Relaxed structures: R-3c IrF3(10-14) on Pm-3m BaSnO3(110)

2 cells of IrF3(10-14) on 3 of BaSnO3(110), with [20-2-1] along [1-11]; the film is strained by +3.3% and −1.4% in the plane and −1.8% along its normal. The learned potential PET-MAD placed the film on the substrate, for up to three pairs of terminations. DFT then relaxed up to 6 Å on each side of the interface, with the rest of the substrate held and the rest of the film rigid, and the same atoms of each slab alone.

The strained slab of R-3c IrF3(10-14) alone (84 F and 28 Ir atoms), relaxed in r2SCAN+rVV10:
112
Lattice="4.1233 5.8312 0 -8.2465 5.8312 0 0 0 32" pbc="T T F"
F -2.766 2.097 6.987
F 1.213 3.656 6.985
F -6.889 5.011 6.987
F -2.91 6.571 6.985
F 0.118 1.346 8.096
F -4.005 4.262 8.095
Ir -2.239 5.217 8.145
F -0.455 6.126 8.098
Ir -6.362 8.133 8.145
Ir -0.144 8.109 8.146
F -4.579 9.041 8.098
Ir -4.268 11.025 8.146
F -1.384 3.559 9.044
F 2.13 5.444 9.046
F -5.507 6.475 9.045
F -1.993 8.36 9.046
F 1.38 2.901 9.961
F -2.743 5.817 9.96
F 0.59 7.835 9.961
F -3.533 10.75 9.96
F -0.732 1.379 10.765
Ir -0.425 3.352 10.77
F -4.855 4.294 10.764
F -0.142 5.335 10.769
Ir -4.548 6.268 10.77
Ir 1.616 6.283 10.77
F -4.265 8.251 10.769
Ir -2.507 9.199 10.77
F -2.204 3.729 11.624
F 2.563 4.73 11.624
F -6.327 6.645 11.624
F -1.56 7.646 11.624
F 0.478 3.199 12.57
F -3.646 6.115 12.57
F 1.172 7.091 12.566
F -2.951 10.007 12.566
F -0.322 0.692 13.391
F -4.445 3.608 13.391
Ir -2.686 4.553 13.396
F -0.921 5.489 13.398
Ir -6.809 7.468 13.396
Ir -0.624 7.464 13.396
F -5.045 8.405 13.398
Ir -4.747 10.38 13.396
F -1.736 2.99 14.226
F 1.707 4.918 14.227
F -5.859 5.906 14.226
F -2.417 7.834 14.227
F 0.99 2.46 15.17
F -3.133 5.376 15.17
F 0.296 7.315 15.173
F -3.828 10.231 15.173
F -1.104 0.858 16.001
Ir -0.806 2.833 15.999
F -5.227 3.774 16.001
F -0.504 4.808 15.994
Ir -4.93 5.748 15.999
Ir 1.255 5.753 15.999
F -4.628 7.724 15.994
Ir -2.868 8.668 15.999
F -2.599 3.203 16.831
F 2.205 4.19 16.829
F -6.722 6.119 16.831
F -1.918 7.106 16.829
F 0.113 2.684 17.776
F -4.01 5.599 17.776
F 0.808 6.576 17.773
F -3.315 9.491 17.773
Ir -3.05 4.037 18.602
F -1.286 4.974 18.605
F 3.437 6.008 18.597
Ir -0.988 6.949 18.602
Ir -7.174 6.953 18.602
F -5.409 7.889 18.605
F -0.686 8.924 18.597
Ir -5.112 9.864 18.602
F -2.1 2.475 19.433
F 1.342 4.403 19.434
F -6.223 5.39 19.433
F -2.781 7.319 19.434
F 0.593 1.928 20.381
F -3.53 4.844 20.381
F -0.068 6.762 20.381
F -4.191 9.677 20.381
Ir -1.192 2.302 21.235
Ir -5.315 5.218 21.235
Ir 0.884 5.206 21.235
F 2.646 6.151 21.244
Ir -3.239 8.122 21.235
F -1.478 9.067 21.244
F -0.889 4.277 21.253
F -5.012 7.193 21.253
F -2.996 2.691 22.09
F 1.851 3.637 22.094
F -7.119 5.607 22.09
F -2.272 6.553 22.094
F -0.254 2.094 22.986
F -4.377 5.009 22.986
F 0.382 6.029 22.986
F -3.741 8.944 22.986
Ir -3.523 3.361 23.888
Ir -7.647 6.277 23.888
Ir -1.458 6.271 23.888
Ir -5.582 9.187 23.888
F -1.726 4.287 23.974
F 2.944 5.359 23.989
F -5.85 7.203 23.974
F -1.179 8.275 23.989
F 1.176 3.45 25.075
F -2.947 6.365 25.075
F 1.192 7.824 25.075
F -2.932 10.74 25.075

The interface (21 Ba, 84 F, 28 Ir, 63 O and 21 Sn atoms), relaxed in r2SCAN+rVV10:
217
Lattice="4.1233 5.8312 0 -8.2465 5.8312 0 0 0 53.76" pbc="T T F"
O -6.184 4.471 7.336
O -2.061 4.47 7.336
O 2.063 4.471 7.336
Ba -4.122 5.684 8.345
Ba 0.001 5.684 8.345
Ba -4.122 11.515 8.345
O 0.001 2.621 8.488
O -4.122 8.452 8.488
O 0.001 8.452 8.488
Sn -2.06 2.974 8.585
Sn 2.063 2.974 8.585
Sn -2.06 8.805 8.585
O -6.185 7.136 9.784
O -2.061 7.136 9.784
O 2.062 7.136 9.784
O -2.065 4.23 10.156
O 2.058 4.23 10.156
O -2.065 10.061 10.156
O -0.001 0.017 11.415
Sn -6.185 5.826 11.419
O -4.124 5.848 11.415
Sn -2.062 5.826 11.419
O -0.001 5.848 11.415
Sn 2.061 5.826 11.419
Ba -0.002 2.889 11.466
Ba -4.126 8.72 11.466
Ba -0.003 8.72 11.466
O -2.062 1.458 12.888
O -6.185 4.373 12.888
O -2.062 4.373 12.888
O 2.062 4.373 12.888
O -6.185 7.289 12.888
O -2.062 7.289 12.888
Ba 0 0 14.346
O -4.123 2.916 14.346
Sn -2.062 2.916 14.346
O 0 2.916 14.346
Sn 2.062 2.916 14.346
Ba -4.123 5.831 14.346
Ba 0 5.831 14.346
O -4.123 8.747 14.346
Sn -2.062 8.747 14.346
O -2.062 1.458 15.804
O -6.185 4.373 15.804
O -2.062 4.373 15.804
O 2.062 4.373 15.804
O -6.185 7.289 15.804
O -2.062 7.289 15.804
O 0 0 17.262
Ba -4.123 2.916 17.262
Ba 0 2.916 17.262
Sn -6.185 5.831 17.262
O -4.123 5.831 17.262
Sn -2.062 5.831 17.262
O 0 5.831 17.262
Sn 2.062 5.831 17.262
Ba -4.123 8.747 17.262
O -2.062 1.458 18.72
O -6.185 4.373 18.72
O -2.062 4.373 18.72
O 2.062 4.373 18.72
O -6.185 7.289 18.72
O -2.062 7.289 18.72
Ba 0 0 20.177
O -4.123 2.916 20.177
Sn -2.062 2.916 20.177
O 0 2.916 20.177
Sn 2.062 2.916 20.177
Ba -4.123 5.831 20.177
Ba 0 5.831 20.177
O -4.123 8.747 20.177
Sn -2.062 8.747 20.177
O -2.062 1.458 21.635
O -6.185 4.373 21.635
O -2.062 4.373 21.635
O 2.062 4.373 21.635
O -6.185 7.289 21.635
O -2.062 7.289 21.635
Ba -4.125 2.932 23.066
Ba 0.008 2.901 23.072
Sn -6.188 5.832 23.093
Sn -2.069 5.835 23.083
O 0.019 5.832 23.092
Sn 2.074 5.83 23.099
O -4.121 5.855 23.084
Ba -4.128 8.737 23.075
O -4.139 11.629 23.069
O -2.031 4.334 24.431
O -6.188 4.39 24.55
O -6.293 7.314 24.478
O 2.097 7.262 24.588
O 2.072 4.444 24.697
O -1.983 7.172 24.68
O -4.104 8.507 25.745
O -4.125 2.938 25.837
Sn -2.083 2.966 25.901
Ba -0.022 5.782 25.948
O -0.009 2.946 25.997
Sn -6.124 8.707 25.983
Sn -2.068 8.743 25.979
Ba -4.199 5.777 26.14
Ba -8.186 5.908 26.099
O -2.018 4.521 27.192
O -6.221 7.246 27.282
F 1.781 7.175 27.41
O -2.465 10.034 27.399
F 2.866 4.286 27.769
F -1.224 7.368 27.886
F -4.556 5.523 28.595
F 0.161 5.134 28.82
F -3.951 7.919 28.923
Ir -1.626 4.169 29.044
Ir 0.467 7.139 29.02
Ir -3.677 9.901 28.976
F -3.402 3.263 29.162
F -7.532 6.05 29.159
Ir -5.731 6.975 29.158
F 1.344 2.712 29.811
F 2.209 6.751 29.95
F -1.953 9.629 29.96
F -2.431 5.676 30.056
F -0.55 7.195 30.744
F -4.77 10.053 30.747
F -1.2 3.43 30.913
F -5.296 6.286 31.03
F 0.873 4.898 31.613
F 0.285 0.933 31.72
Ir 0.572 2.918 31.672
F -3.823 3.845 31.741
Ir -3.496 5.813 31.733
Ir 2.65 5.815 31.677
F -3.227 7.794 31.68
Ir -1.473 8.743 31.685
F -1.687 5.46 32.535
F 1.721 7.386 32.532
F -5.875 8.365 32.526
F -2.427 10.286 32.528
F -0.328 3.055 33.47
F 3.11 5.008 33.473
F -4.451 5.971 33.47
F -1.014 7.923 33.473
F -3.04 3.682 34.294
Ir -1.278 4.625 34.299
F 0.484 5.564 34.301
F -7.163 6.597 34.294
Ir -5.402 7.541 34.299
Ir 0.779 7.539 34.299
F -3.639 8.479 34.301
Ir -3.344 10.455 34.299
F -1.554 1.333 35.13
F 1.899 3.276 35.131
F -5.677 4.249 35.13
F -2.225 6.192 35.131
F -0.831 3.808 36.076
F -4.955 6.723 36.076
F -0.146 7.687 36.073
F -4.269 10.602 36.073
F 0.666 1.448 36.905
Ir 0.961 3.424 36.902
F -3.457 4.363 36.905
F 1.265 5.397 36.898
Ir -3.162 6.339 36.902
Ir 3.027 6.34 36.902
F -2.858 8.313 36.898
Ir -1.096 9.256 36.902
F -2.043 2.076 37.734
F -6.166 4.992 37.734
F -1.372 5.964 37.733
F -5.495 8.88 37.733
F 0.036 3.571 38.676
F 3.474 5.523 38.68
F -4.087 6.487 38.676
F -0.649 8.439 38.68
Ir -2.98 2.224 39.506
F -2.676 4.197 39.501
Ir -7.103 5.139 39.506
Ir -0.914 5.14 39.506
F 0.849 6.079 39.508
F -6.799 7.113 39.501
Ir -5.037 8.056 39.506
F -3.275 8.995 39.508
F -1.19 1.849 40.336
F 2.263 3.791 40.337
F -5.313 4.764 40.336
F -1.86 6.707 40.337
F -0.428 4.341 41.288
F -4.551 7.257 41.288
F 0.216 8.207 41.278
F -3.907 11.122 41.278
Ir -0.711 1.039 42.122
F 1.065 1.97 42.133
Ir -4.834 3.955 42.122
Ir 1.365 3.953 42.14
F -3.058 4.886 42.133
F 1.645 5.937 42.128
Ir -2.758 6.868 42.14
F -2.478 8.853 42.128
F -1.582 2.615 43.007
F -5.705 5.531 43.007
F -0.996 6.544 43.041
F -5.119 9.46 43.041
F 3.837 5.996 43.866
F -0.286 8.911 43.866
F 0.587 4.094 43.992
F -3.536 7.01 43.992
Ir -0.506 5.584 44.736
Ir -4.629 8.5 44.736
Ir -2.613 2.711 44.775
F -2.302 4.672 44.82
Ir -6.736 5.626 44.775
F 1.266 6.553 44.801
F -6.425 7.588 44.82
F -2.857 9.469 44.801
F -0.959 2.575 45.7
F -5.082 5.491 45.7
F -3.638 2.733 46.366
F -7.761 5.649 46.366

The strained slab of R-3c IrF3(10-14) alone (84 F and 28 Ir atoms), relaxed in r2SCAN+rVV10:
112
Lattice="4.1233 5.8312 0 -8.2465 5.8312 0 0 0 32" pbc="T T F"
F 1.398 7.021 6.554
F -5.147 9.904 6.814
F -5.118 5.635 6.879
F -1.239 7.414 7.344
F -7.569 5.995 8.022
F 0.117 5.127 8.148
Ir -5.775 6.895 8.122
F -4.022 7.861 8.117
Ir -3.776 9.844 8.113
F -3.43 3.261 8.178
Ir -1.668 4.21 8.226
Ir 0.437 7.106 8.178
F -2.742 5.746 8.948
F 1.605 2.714 9.036
F 2.276 6.648 8.997
F -1.973 9.702 9.101
F -1.084 3.177 9.851
F -5.34 6.4 9.987
F -0.568 7.203 9.956
F -4.458 10.139 9.952
F 0.374 0.951 10.767
Ir 0.666 2.927 10.778
F -3.82 3.905 10.773
F 0.96 4.905 10.761
Ir 2.734 5.842 10.759
Ir -3.542 5.887 10.764
F -3.231 7.859 10.794
Ir -1.458 8.789 10.793
F -1.754 5.427 11.587
F 1.743 7.382 11.606
F -5.804 8.445 11.649
F -2.352 10.378 11.638
F -0.283 3.096 12.565
F 3.155 5.048 12.568
F -4.406 6.012 12.565
F -0.968 7.964 12.568
F -2.995 3.723 13.389
Ir -1.233 4.666 13.394
F 0.53 5.604 13.396
F -7.118 6.638 13.389
Ir -5.356 7.581 13.394
Ir 0.824 7.58 13.394
F -3.594 8.52 13.396
Ir -3.299 10.496 13.394
F -1.509 1.374 14.224
F 1.944 3.317 14.226
F -5.632 4.29 14.224
F -2.179 6.232 14.226
F -0.786 3.848 15.171
F -4.909 6.764 15.171
F -0.101 7.727 15.168
F -4.224 10.643 15.168
F 0.712 1.489 15.999
Ir 1.006 3.464 15.997
F -3.411 4.404 15.999
F 1.311 5.438 15.992
Ir -3.117 6.38 15.997
Ir 3.072 6.381 15.997
F -2.812 8.354 15.992
Ir -1.051 9.297 15.997
F -1.997 2.117 16.829
F -6.12 5.032 16.829
F -1.326 6.005 16.828
F -5.45 8.921 16.828
F 0.082 3.612 17.771
F 3.519 5.564 17.774
F -4.042 6.527 17.771
F -0.604 8.479 17.774
Ir -2.934 2.264 18.601
F -2.63 4.238 18.596
Ir -7.058 5.18 18.601
Ir -0.869 5.181 18.601
F 0.894 6.12 18.603
F -6.753 7.154 18.596
Ir -4.992 8.097 18.601
F -3.229 9.035 18.603
F -1.144 1.889 19.431
F 2.308 3.832 19.432
F -5.268 4.805 19.431
F -1.815 6.748 19.432
F -0.383 4.382 20.382
F -4.506 7.298 20.382
F 0.262 8.247 20.373
F -3.862 11.163 20.373
Ir -0.666 1.08 21.217
F 1.11 2.011 21.228
Ir -4.789 3.995 21.217
Ir 1.411 3.993 21.235
F -3.013 4.927 21.228
F 1.69 5.978 21.223
Ir -2.712 6.909 21.235
F -2.433 8.894 21.223
F -1.536 2.656 22.102
F -5.66 5.572 22.102
F -0.95 6.585 22.136
F -5.074 9.5 22.136
F -0.24 0.205 22.961
F -4.364 3.121 22.961
F 0.633 4.135 23.087
F -3.491 7.05 23.087
Ir -0.461 5.625 23.831
Ir -4.584 8.541 23.831
Ir -2.567 2.751 23.87
F -2.257 4.713 23.915
Ir -6.691 5.667 23.87
F 1.312 6.594 23.896
F -6.38 7.629 23.915
F -2.811 9.509 23.896
F -0.914 2.616 24.795
F -5.037 5.532 24.795
F -3.592 2.774 25.461
F -7.716 5.689 25.461

The interface (21 Ba, 84 F, 28 Ir, 63 O and 21 Sn atoms), relaxed in r2SCAN+rVV10:
217
Lattice="4.1233 5.8312 0 -8.2465 5.8312 0 0 0 53.76" pbc="T T F"
O -6.184 4.471 7.245
O -2.061 4.47 7.245
O 2.063 4.471 7.245
Ba -4.122 5.684 8.253
Ba 0.001 5.684 8.253
Ba -4.122 11.515 8.253
O 0.001 2.621 8.397
O -4.122 8.452 8.397
O 0.001 8.452 8.397
Sn -2.06 2.974 8.494
Sn 2.063 2.974 8.494
Sn -2.06 8.805 8.494
O -6.185 7.136 9.692
O -2.061 7.136 9.692
O 2.062 7.136 9.692
O -2.065 4.23 10.065
O 2.058 4.23 10.065
O -2.065 10.061 10.065
O -0.001 0.017 11.324
Sn -6.185 5.826 11.328
O -4.124 5.848 11.324
Sn -2.062 5.826 11.328
O -0.001 5.848 11.324
Sn 2.061 5.826 11.328
Ba -0.002 2.889 11.375
Ba -4.126 8.72 11.375
Ba -0.003 8.72 11.375
O -2.062 1.458 12.797
O -6.185 4.373 12.797
O -2.062 4.373 12.797
O 2.062 4.373 12.797
O -6.185 7.289 12.797
O -2.062 7.289 12.797
Ba 0 0 14.255
O -4.123 2.916 14.255
Sn -2.062 2.916 14.255
O 0 2.916 14.255
Sn 2.062 2.916 14.255
Ba -4.123 5.831 14.255
Ba 0 5.831 14.255
O -4.123 8.747 14.255
Sn -2.062 8.747 14.255
O -2.062 1.458 15.713
O -6.185 4.373 15.713
O -2.062 4.373 15.713
O 2.062 4.373 15.713
O -6.185 7.289 15.713
O -2.062 7.289 15.713
O 0 0 17.17
Ba -4.123 2.916 17.17
Ba 0 2.916 17.17
Sn -6.185 5.831 17.17
O -4.123 5.831 17.17
Sn -2.062 5.831 17.17
O 0 5.831 17.17
Sn 2.062 5.831 17.17
Ba -4.123 8.747 17.17
O -2.062 1.458 18.628
O -6.185 4.373 18.628
O -2.062 4.373 18.628
O 2.062 4.373 18.628
O -6.185 7.289 18.628
O -2.062 7.289 18.628
Ba 0 0 20.086
O -4.123 2.916 20.086
Sn -2.062 2.916 20.086
O 0 2.916 20.086
Sn 2.062 2.916 20.086
Ba -4.123 5.831 20.086
Ba 0 5.831 20.086
O -4.123 8.747 20.086
Sn -2.062 8.747 20.086
O -2.062 1.458 21.544
O -6.185 4.373 21.544
O -2.062 4.373 21.544
O 2.062 4.373 21.544
O -6.185 7.289 21.544
O -2.062 7.289 21.544
O -4.116 5.808 22.904
Ba -4.132 8.758 22.931
Ba -0.036 2.894 23.027
Sn -6.205 5.83 22.97
Sn -2.028 5.825 22.974
O 0.017 5.84 22.973
O 4.106 5.813 22.998
Sn 2.062 5.861 23.046
Ba 0.034 8.721 23.009
O -2.034 7.289 24.421
O -6.208 4.437 24.48
O -1.957 4.374 24.465
O -6.211 7.245 24.452
O 2.006 4.457 24.552
O 2.012 7.275 24.592
Ba -4.049 5.885 25.589
O -4.184 8.649 25.608
O 0.022 2.586 25.708
O -0.029 8.664 25.73
Sn 2.061 2.917 25.835
Sn -2.081 8.77 25.842
Ba 0.008 5.83 25.98
Sn -2.132 3.049 26.071
Ba -8.131 5.751 26.077
O -2.651 4.713 27.217
F -1.743 7.181 27.256
F -5.451 6.064 27.54
F 1.806 7.011 27.603
O -2.552 9.586 27.602
F -0.572 3.825 27.669
O 2.106 3.814 27.665
F 0.177 0.883 28.578
Ir -3.939 5.317 28.728
F -4.224 3.334 28.812
Ir 2.545 5.565 28.936
F -3.652 7.32 28.885
Ir -1.877 8.276 28.924
Ir 0.58 2.965 28.954
F 0.783 4.842 29.411
F -1.175 2.828 29.922
F -5.472 5.811 29.941
F -0.718 6.839 29.925
F -4.772 9.892 29.886
F -2.655 5.144 30.338
F 1.54 2.447 30.684
F 2.185 6.529 30.715
F -2.045 9.259 30.668
F -3.487 2.896 31.502
Ir -1.717 3.822 31.568
F -7.598 5.844 31.578
Ir -5.813 6.755 31.621
Ir 0.355 6.754 31.602
F -4.047 7.707 31.622
Ir -3.772 9.698 31.61
F 0.037 4.778 31.73
F 2.693 4.272 32.434
F -4.847 5.197 32.446
F -0.749 2.321 32.478
F -1.419 7.119 32.454
F -2.124 4.699 33.382
F 1.304 6.638 33.385
F -6.247 7.615 33.382
F -2.819 9.554 33.385
F -0.095 0.181 34.214
Ir 0.203 2.156 34.212
F -4.218 3.097 34.214
F 0.505 4.131 34.206
Ir -3.921 5.072 34.212
Ir 2.264 5.076 34.212
F -3.619 7.047 34.206
Ir -1.859 7.992 34.212
F -1.59 2.526 35.043
F -5.713 5.442 35.043
F -0.909 6.429 35.042
F -5.032 9.345 35.042
F 1.122 2.007 35.989
F -3.001 4.923 35.989
F 1.817 5.899 35.985
F -2.306 8.815 35.985
Ir -2.042 3.361 36.815
F -0.277 4.297 36.817
Ir -6.165 6.276 36.815
Ir 0.02 6.272 36.815
F -4.4 7.213 36.817
F 0.322 8.247 36.81
Ir -4.103 9.188 36.815
F -3.801 11.163 36.81
F -1.091 1.798 37.645
F 2.351 3.726 37.646
F -5.214 4.714 37.645
F -1.772 6.642 37.646
F -2.489 4.184 38.589
F 0.94 6.123 38.592
F -6.612 7.099 38.589
F -3.183 9.039 38.592
Ir -0.162 1.641 39.418
F 0.14 3.616 39.413
Ir -4.285 4.556 39.418
Ir 1.899 4.561 39.418
F 3.664 5.497 39.42
F -3.983 6.532 39.413
Ir -2.224 7.476 39.418
F -0.459 8.413 39.42
F -1.954 2.011 40.25
F -6.078 4.926 40.25
F -1.274 5.914 40.248
F -5.397 8.829 40.248
F 0.758 1.469 41.195
F -3.366 4.385 41.195
F 1.434 5.37 41.195
F -2.689 8.286 41.195
Ir -2.427 2.81 42.037
F -0.657 3.744 42.047
Ir -6.551 5.726 42.037
Ir -0.364 5.725 42.036
F -4.781 6.66 42.047
F -0.073 7.704 42.05
Ir -4.488 8.641 42.036
F -4.197 10.62 42.05
F -1.509 1.282 42.966
F 2.01 3.169 42.953
F -5.632 4.198 42.966
F -2.114 6.085 42.953
F -2.837 3.618 43.831
F 0.517 5.588 43.836
F -6.96 6.534 43.831
F -3.606 8.504 43.836
Ir -0.391 1.262 44.735
Ir -4.515 4.178 44.735
Ir 1.636 4.21 44.729
Ir -2.487 7.125 44.729
F -0.154 3.249 44.8
F 3.436 5.082 44.769
F -4.278 6.164 44.8
F -0.687 7.997 44.769
F 0.505 1.276 46.409
F -3.618 4.191 46.409
F 1.389 5.07 46.406
F -2.735 7.985 46.406

The strained slab of R-3c IrF3(10-14) alone (84 F and 28 Ir atoms), relaxed in r2SCAN+rVV10:
112
Lattice="4.1233 5.8312 0 -8.2465 5.8312 0 0 0 33.6" pbc="T T F"
F -4.538 5.526 7.209
F -1.312 7.627 7.205
F 2.085 7.149 7.731
F -6.143 8.586 7.697
F 0.369 0.895 8.901
F -3.969 3.527 8.888
F 0.931 4.872 8.907
Ir -3.708 5.504 8.911
F -3.389 7.49 8.883
Ir -1.612 8.396 8.909
Ir 0.698 2.878 8.953
Ir 2.691 5.842 8.956
F -5.381 6.02 9.833
F -0.571 6.991 9.833
F -1.156 3.112 9.864
F -4.711 10.001 9.857
F -2.672 5.465 10.725
F -1.995 9.357 10.725
F 1.355 2.587 10.798
F 2.194 6.373 10.796
F -3.455 3.002 11.586
Ir -1.693 3.945 11.596
F 0.076 4.882 11.596
F -7.585 5.925 11.598
Ir -5.827 6.872 11.591
Ir 0.38 6.856 11.591
F -4.058 7.801 11.582
Ir -3.755 9.776 11.595
F -0.759 2.371 12.446
F 2.697 4.307 12.445
F -4.868 5.322 12.429
F -1.4 7.244 12.43
F -2.149 4.761 13.38
F 1.28 6.7 13.383
F -6.272 7.677 13.38
F -2.844 9.616 13.383
F -0.119 0.243 14.211
Ir 0.178 2.218 14.209
F -4.243 3.159 14.211
F 0.48 4.194 14.204
Ir -3.946 5.134 14.209
Ir 2.239 5.138 14.209
F -3.643 7.109 14.204
Ir -1.884 8.054 14.209
F -1.615 2.588 15.041
F -5.738 5.504 15.041
F -0.934 6.491 15.04
F -5.057 9.407 15.04
F 1.097 2.069 15.986
F -3.026 4.985 15.986
F 1.792 5.961 15.983
F -2.331 8.877 15.983
Ir -2.066 3.423 16.812
F -0.302 4.359 16.815
Ir -6.19 6.338 16.812
Ir -0.004 6.334 16.813
F -4.425 7.275 16.815
F 0.298 8.309 16.808
Ir -4.128 9.25 16.813
F -3.826 11.225 16.808
F -1.116 1.86 17.643
F 2.326 3.788 17.644
F -5.239 4.776 17.643
F -1.797 6.704 17.644
F -2.513 4.246 18.587
F 0.915 6.185 18.59
F -6.637 7.161 18.587
F -3.208 9.101 18.59
Ir -0.187 1.703 19.416
F 0.115 3.678 19.411
Ir -4.31 4.619 19.416
Ir 1.875 4.623 19.416
F 3.639 5.559 19.418
F -4.008 6.594 19.411
Ir -2.249 7.539 19.416
F -0.484 8.475 19.418
F -1.979 2.073 20.247
F -6.102 4.989 20.247
F -1.298 5.976 20.246
F -5.421 8.891 20.246
F 0.733 1.531 21.193
F -3.39 4.447 21.193
F 1.409 5.432 21.192
F -2.714 8.348 21.192
Ir -2.452 2.872 22.035
F -0.682 3.806 22.045
Ir -6.575 5.788 22.035
Ir -0.389 5.787 22.034
F -4.805 6.722 22.045
F -0.098 7.766 22.047
Ir -4.513 8.703 22.034
F -4.221 10.682 22.047
F -1.534 1.344 22.964
F 1.985 3.231 22.95
F -5.657 4.26 22.964
F -2.138 6.147 22.95
F -2.862 3.68 23.828
F 0.493 5.65 23.834
F -6.985 6.596 23.828
F -3.631 8.566 23.834
Ir -0.416 1.324 24.733
Ir -4.54 4.24 24.733
Ir 1.611 4.272 24.727
Ir -2.512 7.188 24.727
F -0.179 3.311 24.798
F 3.412 5.144 24.767
F -4.303 6.226 24.798
F -0.712 8.06 24.767
F 0.481 1.338 26.407
F -3.643 4.253 26.407
F 1.364 5.132 26.404
F -2.759 8.047 26.404
